Relaxed surfaces of TaSe2 (P63mc)

Miller indices refer to the conventional cell with roughly a = 3.5 Å, c = 26.9 Å. A slab's termination, or an adsorbate's site, needn't be the most stable one. Unless it was free, the lattice is the bulk crystal's, which may come from another functional.

A (0001) slab (8 Se and 4 Ta atoms, net moment 3 μB), relaxed in r2SCAN with the first 6 atoms held:
12
Lattice="3.4554 0 0 -1.7277 2.9925 0 0 0 37.6524" pbc="T T F"
Se 0 0 13.935
Ta 0 1.995 15.601
Se 0 0 17.261
Se 1.728 0.997 20.392
Ta 0 1.995 22.054
Se 1.728 0.997 23.718
Se 0 1.995 7.196
Ta 1.728 0.997 8.866
Se 0 1.995 10.531
Se 0 0 27.127
Ta 1.728 0.997 28.792
Se 0 0 30.461

A (0001) slab (8 Se and 4 Ta atoms, net moment 3 μB), relaxed in r2SCAN with the first 6 atoms held:
12
Lattice="3.4554 0 0 -1.7277 2.9925 0 0 0 37.6524" pbc="T T F"
Se 0 1.995 5.946
Ta 1.728 0.997 7.616
Se 0 1.995 9.281
Se 0 0 12.685
Ta 0 1.995 14.351
Se 0 0 16.011
Se 1.728 0.997 19.369
Ta 0 1.995 21.035
Se 1.728 0.997 22.703
Se 0 0 26.097
Ta 1.728 0.997 27.763
Se 0 0 29.432

A (0001) slab with H added as an adsorbate (1 H, 32 Se and 16 Ta atoms, net moment 9.6 μB), relaxed in r2SCAN with the first 24 atoms held:
49
Lattice="6.9108 0 0 -3.4554 5.9849 0 0 0 37.6524" pbc="T T F"
Se 0 0 5.941
Se 3.455 0 5.941
Se -1.728 2.992 5.941
Se 1.728 2.992 5.941
Ta 1.728 0.997 7.61
Ta 5.183 0.997 7.61
Ta 0 3.99 7.61
Ta 3.455 3.99 7.61
Se 0 0 9.276
Se 3.455 0 9.276
Se -1.728 2.992 9.276
Se 1.728 2.992 9.276
Se 1.728 0.997 12.684
Se 5.183 0.997 12.684
Se 0 3.99 12.684
Se 3.455 3.99 12.684
Ta 0 1.995 14.348
Ta 3.455 1.995 14.348
Ta -1.728 4.987 14.348
Ta 1.728 4.987 14.348
Se 1.728 0.997 16.011
Se 5.183 0.997 16.011
Se 0 3.99 16.011
Se 3.455 3.99 16.011
Se -1.699 2.976 19.412
Se 1.756 2.976 19.41
Se -3.427 5.968 19.41
Se 0.029 5.968 19.411
Ta 0.03 1.978 21.074
Ta 3.483 1.978 21.075
Ta -1.699 4.972 21.075
Ta 1.757 4.971 21.075
Se -1.698 2.975 22.744
Se 1.756 2.975 22.746
Se -3.427 5.969 22.746
Se 0.029 5.968 22.744
Se 3.535 1.972 26.083
Se -1.668 4.931 26.083
Se 1.826 4.931 26.083
Se 0.08 1.949 26.287
Ta 1.957 0.865 27.778
Ta 5.114 0.866 27.777
Ta 3.535 3.944 27.769
Ta 0.079 4.116 27.777
Se 0.08 1.949 29.25
Se 3.535 1.971 29.485
Se -1.667 4.93 29.485
Se 1.826 4.93 29.485
H 0.079 1.949 30.731

A (0001) slab with H added as an adsorbate (1 H, 32 Se and 16 Ta atoms, net moment 10.1 μB), relaxed in r2SCAN with the first 24 atoms held:
49
Lattice="6.9108 0 0 -3.4554 5.9849 0 0 0 37.6524" pbc="T T F"
Se 0 0 5.941
Se 3.455 0 5.941
Se -1.728 2.992 5.941
Se 1.728 2.992 5.941
Ta 1.728 0.997 7.61
Ta 5.183 0.997 7.61
Ta 0 3.99 7.61
Ta 3.455 3.99 7.61
Se 0 0 9.276
Se 3.455 0 9.276
Se -1.728 2.992 9.276
Se 1.728 2.992 9.276
Se 1.728 0.997 12.684
Se 5.183 0.997 12.684
Se 0 3.99 12.684
Se 3.455 3.99 12.684
Ta 0 1.995 14.348
Ta 3.455 1.995 14.348
Ta -1.728 4.987 14.348
Ta 1.728 4.987 14.348
Se 1.728 0.997 16.011
Se 5.183 0.997 16.011
Se 0 3.99 16.011
Se 3.455 3.99 16.011
Se 0 0 19.404
Se 3.455 0 19.404
Se -1.728 2.992 19.404
Se 1.728 2.992 19.404
Ta 0 1.995 21.068
Ta 3.455 1.995 21.068
Ta -1.728 4.987 21.068
Ta 1.728 4.987 21.068
Se 0 0 22.737
Se 3.455 0 22.736
Se -1.728 2.992 22.736
Se 1.728 2.992 22.736
Se 0 2.028 26.12
Se -1.699 4.971 26.12
Se 1.699 4.971 26.12
Se 3.455 1.995 26.188
H 0 0 27.812
Ta 1.677 0.968 27.813
Ta 5.234 0.968 27.813
Ta 0 3.99 27.81
Ta 3.455 4.049 27.813
Se 3.455 1.995 29.441
Se 0 2.029 29.509
Se -1.698 4.97 29.509
Se 1.698 4.97 29.509

A (0001) slab with S added as an adsorbate (1 S, 32 Se and 16 Ta atoms, net moment 9.9 μB), relaxed in r2SCAN with the first 24 atoms held:
49
Lattice="6.9108 0 0 -3.4554 5.9849 0 0 0 37.6524" pbc="T T F"
Se 0 0 5.941
Se 3.455 0 5.941
Se -1.728 2.992 5.941
Se 1.728 2.992 5.941
Ta 1.728 0.997 7.61
Ta 5.183 0.997 7.61
Ta 0 3.99 7.61
Ta 3.455 3.99 7.61
Se 0 0 9.276
Se 3.455 0 9.276
Se -1.728 2.992 9.276
Se 1.728 2.992 9.276
Se 1.728 0.997 12.684
Se 5.183 0.997 12.684
Se 0 3.99 12.684
Se 3.455 3.99 12.684
Ta 0 1.995 14.348
Ta 3.455 1.995 14.348
Ta -1.728 4.987 14.348
Ta 1.728 4.987 14.348
Se 1.728 0.997 16.011
Se 5.183 0.997 16.011
Se 0 3.99 16.011
Se 3.455 3.99 16.011
Se 1.709 2.982 19.41
Se 5.164 2.982 19.41
Se -0.019 5.974 19.411
Se 3.437 5.974 19.41
Ta -0.019 1.984 21.073
Ta 3.437 1.985 21.074
Ta -1.747 4.976 21.074
Ta 1.71 4.977 21.074
Se 1.708 2.981 22.743
Se 5.165 2.981 22.743
Se -0.019 5.974 22.743
Se 3.437 5.975 22.743
Se 3.415 1.998 26.093
Se -1.791 4.951 26.093
Se 1.71 4.951 26.093
Se -0.041 1.972 26.289
Ta 1.823 0.895 27.784
Ta 5.006 0.895 27.784
Ta 3.415 3.966 27.801
Ta -0.041 4.124 27.784
Se -0.041 1.971 29.296
Se 3.415 1.986 29.496
Se -1.781 4.956 29.496
Se 1.699 4.957 29.496
S -0.043 1.97 31.393

A (0001) slab with N added as an adsorbate (1 N, 32 Se and 16 Ta atoms, net moment 8.9 μB), relaxed in r2SCAN with the first 24 atoms held:
49
Lattice="6.9108 0 0 -3.4554 5.9849 0 0 0 37.6524" pbc="T T F"
Se 0 0 5.941
Se 3.455 0 5.941
Se -1.728 2.992 5.941
Se 1.728 2.992 5.941
Ta 1.728 0.997 7.61
Ta 5.183 0.997 7.61
Ta 0 3.99 7.61
Ta 3.455 3.99 7.61
Se 0 0 9.276
Se 3.455 0 9.276
Se -1.728 2.992 9.276
Se 1.728 2.992 9.276
Se 1.728 0.997 12.684
Se 5.183 0.997 12.684
Se 0 3.99 12.684
Se 3.455 3.99 12.684
Ta 0 1.995 14.348
Ta 3.455 1.995 14.348
Ta -1.728 4.987 14.348
Ta 1.728 4.987 14.348
Se 1.728 0.997 16.011
Se 5.183 0.997 16.011
Se 0 3.99 16.011
Se 3.455 3.99 16.011
Se 0 0 19.409
Se 3.455 0 19.408
Se -1.727 2.993 19.408
Se 1.727 2.993 19.408
Ta 0 1.995 21.073
Ta 3.455 1.995 21.072
Ta -1.728 4.988 21.073
Ta 1.728 4.988 21.073
Se 0 0 22.742
Se 3.455 0.001 22.741
Se -1.728 2.992 22.741
Se 1.728 2.992 22.741
Se 3.455 1.995 26.12
Se -0.001 1.968 26.167
Se -1.752 5 26.167
Se 1.749 5 26.167
Ta 1.791 1.034 27.824
Ta 5.118 1.034 27.824
Ta 3.454 3.916 27.824
Ta -0.002 3.989 27.768
Se -0.001 1.898 29.549
Se 3.455 1.994 29.542
Se -1.812 5.035 29.549
Se 1.809 5.035 29.549
N -0.003 3.988 29.822

A (0001) slab with N added as an adsorbate (1 N, 32 Se and 16 Ta atoms, net moment 11.5 μB), relaxed in r2SCAN with the first 24 atoms held:
49
Lattice="6.9108 0 0 -3.4554 5.9849 0 0 0 37.6524" pbc="T T F"
Se 0 1.995 5.946
Se 3.455 1.995 5.946
Se -1.728 4.987 5.946
Se 1.728 4.987 5.946
Ta 1.728 0.997 7.616
Ta 5.183 0.997 7.616
Ta 0 3.99 7.616
Ta 3.455 3.99 7.616
Se 0 1.995 9.281
Se 3.455 1.995 9.281
Se -1.728 4.987 9.281
Se 1.728 4.987 9.281
Se 0 0 12.685
Se 3.455 0 12.685
Se -1.728 2.992 12.685
Se 1.728 2.992 12.685
Ta 0 1.995 14.351
Ta 3.455 1.995 14.351
Ta -1.728 4.987 14.351
Ta 1.728 4.987 14.351
Se 0 0 16.011
Se 3.455 0 16.011
Se -1.728 2.992 16.011
Se 1.728 2.992 16.011
Se 1.729 0.997 19.407
Se 5.182 0.997 19.407
Se 0 3.991 19.407
Se 3.455 3.99 19.409
Ta 0 1.995 21.07
Ta 3.455 1.994 21.075
Ta -1.727 4.988 21.075
Ta 1.727 4.988 21.075
Se 1.726 0.998 22.741
Se 5.185 0.998 22.741
Se 0 3.988 22.741
Se 3.455 3.99 22.743
Se 3.455 0 26.073
Se 1.797 3.032 26.074
Se 5.114 3.032 26.074
Se 3.455 5.905 26.074
Ta 1.757 0.98 27.789
Ta 5.154 0.98 27.789
N 0 1.995 27.792
Ta 0 4.024 27.789
Ta 3.455 3.99 27.778
Se 3.455 0 29.508
Se 1.804 3.037 29.497
Se 5.107 3.037 29.497
Se 3.455 5.897 29.497
